Relaxed structures from a DFT study of the reaction Ga(C2H5)3(g) → Ga(C2H5)2* + C2H5* (dissociative adsorption; Ga(C2H5)2 goes to the N rest atom and C2H5 to the Al adatom) at an adatom and the nearest rest atom (bare Al and bare N) on clean AlN(000-1)-2×2 with Al adatoms

They can include metastable forms and reference structures, such as a clean host or a free molecule. Learned potentials proposed many of the starting structures, and made any amorphous part.

A slab (Al51H18N51), relaxed in r2SCAN+rVV10 with the first 45 atoms held:
120
Lattice="10.7519 0 0 -5.3759 9.3114 0 0 0 27.5" pbc="T T F"
H 0.842 0.057 6
H 2.317 0.795 6
H 7.594 2.252 6
H 6.218 3.161 6
H 7.692 3.899 6
H 2.218 5.356 6
H 0.842 6.265 6
H 2.317 7.003 6
H -3.158 8.459 6
N 1.792 0 6.337
N 7.168 3.104 6.337
N 1.792 6.208 6.337
H 7.168 0 6.707
H -0.896 1.552 6.707
H 4.48 1.552 6.707
H 1.792 3.104 6.707
H -0.896 4.656 6.707
H 4.48 4.656 6.707
H -3.584 6.208 6.707
H -0.896 7.76 6.707
H 4.48 7.76 6.707
Al 1.792 0 8.287
Al 7.168 0 8.287
Al -0.896 1.552 8.287
Al 4.48 1.552 8.287
Al 1.792 3.104 8.287
Al 7.168 3.104 8.287
Al -0.896 4.656 8.287
Al 4.48 4.656 8.287
Al -3.584 6.208 8.287
Al 1.792 6.208 8.287
Al -0.896 7.76 8.287
Al 4.48 7.76 8.287
N 3.584 0 8.875
N 8.96 0 8.875
N 0.896 1.552 8.875
N 6.272 1.552 8.875
N -1.792 3.104 8.875
N 3.584 3.104 8.875
N 0.896 4.656 8.875
N 6.272 4.656 8.875
N -1.792 6.208 8.875
N 3.584 6.208 8.875
N -4.48 7.76 8.875
N 0.896 7.76 8.875
Al 8.959 0.001 10.757
Al 0.897 1.55 10.751
Al 6.274 1.554 10.767
Al 3.583 3.105 10.757
Al 8.957 3.102 10.766
Al 0.898 4.657 10.766
Al 6.273 4.654 10.751
Al -1.792 6.208 10.757
Al 3.582 6.206 10.766
Al -4.478 7.761 10.766
Al 0.897 7.758 10.751
Al -1.794 9.31 10.766
N 1.786 0.011 11.385
N -0.883 1.553 11.381
N 4.481 1.551 11.355
N 1.785 3.093 11.381
N 7.162 3.115 11.385
N -0.895 4.654 11.354
N 4.493 4.657 11.381
N 1.786 6.218 11.384
N 7.161 6.196 11.381
N -0.883 7.76 11.381
N 4.481 7.758 11.355
N 1.785 9.3 11.381
Al 4.48 1.552 13.225
Al -0.896 4.655 13.226
Al 4.48 7.759 13.225
Al 1.784 0.014 13.271
Al -0.88 1.552 13.267
Al 1.784 3.089 13.267
Al 7.16 3.118 13.271
Al 4.496 4.656 13.267
Al 1.784 6.221 13.27
Al 7.16 6.193 13.268
Al -0.879 7.759 13.267
Al 1.784 9.297 13.268
N 8.957 0.004 13.815
N 6.277 1.552 13.816
N 3.581 3.108 13.815
N 8.958 3.099 13.816
N 0.901 4.655 13.816
N -1.795 6.212 13.815
N 3.582 6.203 13.816
N -4.475 7.759 13.816
N -1.794 9.307 13.816
N 0.896 1.552 14.023
N 6.272 4.656 14.023
N 0.896 7.76 14.023
Al 3.64 0.096 15.671
Al 6.161 1.552 15.671
Al 3.64 3.007 15.67
Al -1.736 3.2 15.671
Al 0.785 4.655 15.672
Al -1.737 6.111 15.671
Al 3.64 6.304 15.672
Al 6.16 7.759 15.671
Al 3.639 9.215 15.67
Al 0.896 1.552 16.012
Al 6.272 4.656 16.011
Al 0.896 7.759 16.011
N 4.48 1.552 16.244
N -0.896 4.656 16.243
N 4.479 7.76 16.244
N 7.23 0.107 16.428
N 9.732 1.552 16.428
N 7.23 2.996 16.428
N 1.854 3.211 16.428
N 4.356 4.656 16.428
N 1.854 6.1 16.428
N -3.522 6.314 16.428
N -1.02 7.759 16.428
N -3.522 9.203 16.428
Al 8.064 1.552 17.242
Al 2.688 4.656 17.242
Al -2.688 7.758 17.242

A slab (Al51C6GaH33N51), relaxed in r2SCAN+rVV10 with the first 45 atoms held:
142
Lattice="10.7519 0 0 -5.3759 9.3114 0 0 0 27.5" pbc="T T F"
H 0.842 0.057 6
H 2.317 0.795 6
H 7.594 2.252 6
H 6.218 3.161 6
H 7.692 3.899 6
H 2.218 5.356 6
H 0.842 6.265 6
H 2.317 7.003 6
H -3.158 8.459 6
N 1.792 0 6.337
N 7.168 3.104 6.337
N 1.792 6.208 6.337
H 7.168 0 6.707
H -0.896 1.552 6.707
H 4.48 1.552 6.707
H 1.792 3.104 6.707
H -0.896 4.656 6.707
H 4.48 4.656 6.707
H -3.584 6.208 6.707
H -0.896 7.76 6.707
H 4.48 7.76 6.707
Al 1.792 0 8.287
Al 7.168 0 8.287
Al -0.896 1.552 8.287
Al 4.48 1.552 8.287
Al 1.792 3.104 8.287
Al 7.168 3.104 8.287
Al -0.896 4.656 8.287
Al 4.48 4.656 8.287
Al -3.584 6.208 8.287
Al 1.792 6.208 8.287
Al -0.896 7.76 8.287
Al 4.48 7.76 8.287
N 3.584 0 8.875
N 8.96 0 8.875
N 0.896 1.552 8.875
N 6.272 1.552 8.875
N -1.792 3.104 8.875
N 3.584 3.104 8.875
N 0.896 4.656 8.875
N 6.272 4.656 8.875
N -1.792 6.208 8.875
N 3.584 6.208 8.875
N -4.48 7.76 8.875
N 0.896 7.76 8.875
Al 8.959 0.001 10.759
Al 0.898 1.55 10.753
Al 6.279 1.552 10.758
Al 3.581 3.109 10.751
Al 8.958 3.103 10.768
Al 0.897 4.658 10.767
Al 6.273 4.652 10.753
Al -1.791 6.207 10.759
Al 3.581 6.207 10.768
Al -4.478 7.761 10.768
Al 0.896 7.759 10.753
Al -1.796 9.306 10.759
N 4.482 1.549 11.332
N 1.791 0.012 11.389
N -0.883 1.553 11.38
N 1.787 3.094 11.384
N 7.16 3.108 11.389
N -0.895 4.654 11.362
N 4.491 4.654 11.383
N 1.784 6.219 11.384
N 7.163 6.196 11.376
N -0.884 7.764 11.388
N 4.48 7.759 11.354
N 1.782 9.304 11.39
Al 4.481 1.549 13.18
Al -0.893 4.656 13.239
Al 4.477 7.761 13.226
Al 1.782 0.017 13.276
Al -0.884 1.552 13.266
Al 1.779 3.087 13.27
Al 7.158 3.118 13.275
Al 4.501 4.658 13.271
Al 1.784 6.218 13.27
Al 7.165 6.196 13.261
Al -0.873 7.759 13.276
Al 1.78 9.293 13.281
N 3.599 0.021 13.831
N 8.954 0.007 13.819
N 6.243 1.551 13.84
N 3.595 3.079 13.814
N 8.954 3.098 13.822
N 0.907 4.654 13.83
N -1.791 6.217 13.821
N 3.579 6.204 13.811
N -4.475 7.759 13.807
N 0.89 1.553 14.014
N 6.28 4.659 14.001
N 0.899 7.753 14.029
Al 3.619 3.039 15.648
Al 3.618 0.066 15.673
Al 6.185 1.551 15.685
Al -1.742 3.194 15.682
Al 0.808 4.649 15.699
Al -1.736 6.123 15.682
Al 3.637 6.291 15.671
Al 6.169 7.758 15.665
Al 3.631 9.224 15.68
Al 0.887 1.549 15.997
Al 6.28 4.668 15.977
Al 0.906 7.748 16.019
N -0.892 4.656 16.245
N 4.48 7.759 16.239
N 7.22 0.112 16.429
N 4.463 1.557 16.398
N 7.214 2.994 16.427
N 1.872 3.199 16.423
N 4.368 4.649 16.361
N -3.518 6.32 16.435
N -1.018 7.776 16.439
N -3.522 9.202 16.398
N 9.723 1.553 16.451
N 1.873 6.083 16.473
Al 8.057 1.554 17.291
Al 2.736 4.629 17.316
Al -2.698 7.765 17.284
Ga 4.353 1.574 18.402
H 4.318 4.206 18.615
H 2.662 3.412 18.917
H 1.911 0.919 18.976
H 7.471 2.493 19
H 8.159 0.78 19.143
H -1.748 7.744 19.061
H -3.588 7.905 19.087
C 3.751 3.437 19.158
H 0.674 9.152 19.173
C 2.86 0.525 19.346
C 5.971 0.897 19.447
C 7.383 1.5 19.493
C -2.621 8.307 19.468
H 2.982 0.913 20.362
H 5.575 0.914 20.468
H 7.753 1.715 20.499
H -2.645 7.933 20.494
C 3.918 3.647 20.661
H 4.973 3.563 20.931
H 3.573 4.626 21.005
H 3.377 2.892 21.234

A slab (Al51C6GaH33N51), relaxed in r2SCAN+rVV10 with the first 45 atoms held:
142
Lattice="10.7519 0 0 -5.3759 9.3114 0 0 0 27.5" pbc="T T F"
H 0.842 0.057 6
H 2.317 0.795 6
H 7.594 2.252 6
H 6.218 3.161 6
H 7.692 3.899 6
H 2.218 5.356 6
H 0.842 6.265 6
H 2.317 7.003 6
H -3.158 8.459 6
N 1.792 0 6.337
N 7.168 3.104 6.337
N 1.792 6.208 6.337
H 7.168 0 6.707
H -0.896 1.552 6.707
H 4.48 1.552 6.707
H 1.792 3.104 6.707
H -0.896 4.656 6.707
H 4.48 4.656 6.707
H -3.584 6.208 6.707
H -0.896 7.76 6.707
H 4.48 7.76 6.707
Al 1.792 0 8.287
Al 7.168 0 8.287
Al -0.896 1.552 8.287
Al 4.48 1.552 8.287
Al 1.792 3.104 8.287
Al 7.168 3.104 8.287
Al -0.896 4.656 8.287
Al 4.48 4.656 8.287
Al -3.584 6.208 8.287
Al 1.792 6.208 8.287
Al -0.896 7.76 8.287
Al 4.48 7.76 8.287
N 3.584 0 8.875
N 8.96 0 8.875
N 0.896 1.552 8.875
N 6.272 1.552 8.875
N -1.792 3.104 8.875
N 3.584 3.104 8.875
N 0.896 4.656 8.875
N 6.272 4.656 8.875
N -1.792 6.208 8.875
N 3.584 6.208 8.875
N -4.48 7.76 8.875
N 0.896 7.76 8.875
Al 3.58 3.109 10.75
Al 8.96 -0.001 10.758
Al 0.898 1.55 10.753
Al 6.279 1.553 10.759
Al 8.958 3.103 10.768
Al 0.898 4.657 10.768
Al 6.272 4.654 10.753
Al -1.792 6.209 10.759
Al 3.581 6.208 10.768
Al -4.479 7.762 10.769
Al 0.896 7.759 10.753
Al -1.797 9.305 10.758
N 4.48 1.549 11.329
N 1.791 0.011 11.391
N -0.883 1.551 11.377
N 1.788 3.093 11.387
N 7.16 3.111 11.387
N -0.895 4.656 11.357
N 4.489 4.654 11.384
N 1.786 6.219 11.384
N 7.161 6.198 11.377
N -0.885 7.765 11.388
N 4.48 7.758 11.361
N 1.783 9.302 11.387
Al 4.479 1.549 13.176
Al -0.893 4.657 13.233
Al 4.477 7.76 13.238
Al 1.782 0.018 13.278
Al -0.885 1.55 13.263
Al 1.779 3.086 13.276
Al 7.16 3.123 13.274
Al 4.499 4.658 13.27
Al 1.786 6.218 13.271
Al 7.162 6.2 13.262
Al -0.875 7.76 13.277
Al 1.783 9.289 13.275
N 3.598 0.024 13.838
N 8.953 0.008 13.824
N 6.244 1.549 13.817
N 3.599 3.078 13.822
N 8.959 3.097 13.811
N 0.905 4.656 13.821
N -1.795 6.217 13.817
N 3.579 6.199 13.825
N -4.473 7.763 13.818
N 0.886 1.549 14.015
N 6.273 4.664 14.001
N 0.898 7.751 14.025
Al 3.627 0.068 15.682
Al 6.2 1.551 15.652
Al 3.626 3.034 15.66
Al -1.746 3.191 15.672
Al 0.801 4.649 15.685
Al -1.739 6.122 15.678
Al 3.636 6.286 15.691
Al 6.167 7.764 15.677
Al 3.622 9.228 15.691
Al 0.878 1.553 15.997
Al 6.279 4.668 15.977
Al 0.902 7.747 16.015
N -0.895 4.655 16.238
N 4.476 7.761 16.242
N 7.213 0.113 16.415
N 4.491 1.553 16.406
N 7.219 3.001 16.369
N 1.861 3.197 16.39
N 4.363 4.638 16.406
N -3.52 6.325 16.439
N -1.021 7.77 16.433
N -3.513 9.217 16.426
N 9.709 1.556 16.463
N 1.866 6.077 16.474
Al 8.026 1.572 17.315
Al 2.709 4.614 17.318
Al -2.693 7.765 17.287
Ga 4.555 1.561 18.406
H 6.914 2.643 18.646
H 2.523 3.064 18.608
H 6.934 0.779 18.803
H 4.084 4.044 18.861
H -3.374 8.68 19.015
H -2.175 7.269 19.114
C 6.52 1.748 19.151
C 3.471 3.178 19.164
C -2.469 8.271 19.509
H -0.358 8.635 19.516
C -1.274 9.232 19.547
H 4.094 0.394 20.535
H -2.845 7.973 20.492
C 6.717 1.873 20.661
C 3.175 3.192 20.661
H 2.579 2.319 20.939
H 7.768 1.846 20.963
H 6.306 2.819 21.017
H 2.62 4.077 20.985
H 6.205 1.072 21.195
H 4.094 3.152 21.248

A slab (Al51C6GaH33N51), relaxed in r2SCAN+rVV10 with the first 45 atoms held:
142
Lattice="10.7519 0 0 -5.3759 9.3114 0 0 0 27.5" pbc="T T F"
H 0.842 0.057 6
H 2.317 0.795 6
H 7.594 2.252 6
H 6.218 3.161 6
H 7.692 3.899 6
H 2.218 5.356 6
H 0.842 6.265 6
H 2.317 7.003 6
H -3.158 8.459 6
N 1.792 0 6.337
N 7.168 3.104 6.337
N 1.792 6.208 6.337
H 7.168 0 6.707
H -0.896 1.552 6.707
H 4.48 1.552 6.707
H 1.792 3.104 6.707
H -0.896 4.656 6.707
H 4.48 4.656 6.707
H -3.584 6.208 6.707
H -0.896 7.76 6.707
H 4.48 7.76 6.707
Al 1.792 0 8.287
Al 7.168 0 8.287
Al -0.896 1.552 8.287
Al 4.48 1.552 8.287
Al 1.792 3.104 8.287
Al 7.168 3.104 8.287
Al -0.896 4.656 8.287
Al 4.48 4.656 8.287
Al -3.584 6.208 8.287
Al 1.792 6.208 8.287
Al -0.896 7.76 8.287
Al 4.48 7.76 8.287
N 3.584 0 8.875
N 8.96 0 8.875
N 0.896 1.552 8.875
N 6.272 1.552 8.875
N -1.792 3.104 8.875
N 3.584 3.104 8.875
N 0.896 4.656 8.875
N 6.272 4.656 8.875
N -1.792 6.208 8.875
N 3.584 6.208 8.875
N -4.48 7.76 8.875
N 0.896 7.76 8.875
Al 3.581 3.109 10.749
Al 8.96 0 10.759
Al 0.898 1.55 10.753
Al 6.28 1.553 10.758
Al 8.958 3.104 10.768
Al 0.897 4.657 10.768
Al 6.273 4.653 10.753
Al -1.792 6.207 10.759
Al 3.582 6.207 10.768
Al -4.479 7.761 10.768
Al 0.897 7.758 10.753
Al -1.797 9.305 10.758
N 4.481 1.55 11.327
N 1.79 0.011 11.39
N -0.883 1.553 11.377
N 1.789 3.093 11.386
N 7.16 3.111 11.389
N -0.895 4.654 11.363
N 4.491 4.653 11.386
N 1.785 6.218 11.381
N 7.162 6.197 11.377
N -0.885 7.763 11.386
N 4.481 7.758 11.359
N 1.783 9.303 11.386
Al 4.48 1.552 13.173
Al -0.896 4.655 13.241
Al 4.48 7.759 13.236
Al 1.779 0.017 13.278
Al -0.886 1.553 13.263
Al 1.779 3.086 13.273
Al 7.16 3.123 13.276
Al 4.501 4.658 13.275
Al 1.786 6.216 13.266
Al 7.164 6.198 13.263
Al -0.875 7.757 13.273
Al 1.783 9.292 13.274
N 3.6 0.025 13.823
N 8.956 0.008 13.816
N 6.243 1.553 13.823
N 3.598 3.078 13.822
N 8.954 3.096 13.823
N 0.906 4.654 13.823
N -1.796 6.217 13.822
N 3.579 6.199 13.818
N -4.47 7.758 13.817
N 0.886 1.553 14.014
N 6.278 4.664 14.013
N 0.9 7.75 14.013
Al 3.624 0.068 15.661
Al 6.193 1.551 15.66
Al 3.624 3.035 15.66
Al -1.75 3.19 15.688
Al 0.8 4.648 15.688
Al -1.737 6.128 15.687
Al 3.638 6.288 15.68
Al 6.176 7.765 15.681
Al 3.627 9.225 15.68
Al 0.878 1.551 15.995
Al 6.28 4.67 15.995
Al 0.905 7.745 15.995
N -0.896 4.656 16.238
N 4.48 7.76 16.231
N 7.217 0.105 16.391
N 4.48 1.551 16.408
N 7.212 2.994 16.41
N 1.865 3.196 16.411
N 4.364 4.645 16.391
N -1.013 7.776 16.41
N -3.516 9.216 16.391
N 9.708 1.551 16.466
N 1.867 6.08 16.465
N -3.511 6.335 16.465
Al 8.025 1.55 17.315
Al 2.709 4.623 17.314
Al -2.67 7.793 17.314
Ga 4.481 1.55 18.417
H 6.813 0.628 18.618
H 4.115 4.027 18.615
H -2.86 9.303 18.621
H 6.832 2.47 18.867
H 2.509 3.127 18.875
H -1.275 8.364 18.872
C 6.419 1.496 19.178
C 3.562 3.254 19.181
C -1.911 9.212 19.18
C 6.624 1.25 20.672
C 3.681 3.559 20.673
C -2.225 9.163 20.675
H 6.297 0.244 20.94
H 2.451 0.644 20.942
H 4.718 3.776 20.934
H 7.668 1.341 20.981
H 3.084 4.421 20.982
H -2.676 8.217 20.985
H 6.044 1.949 21.275
H 3.365 2.71 21.28
H -1.326 9.307 21.275
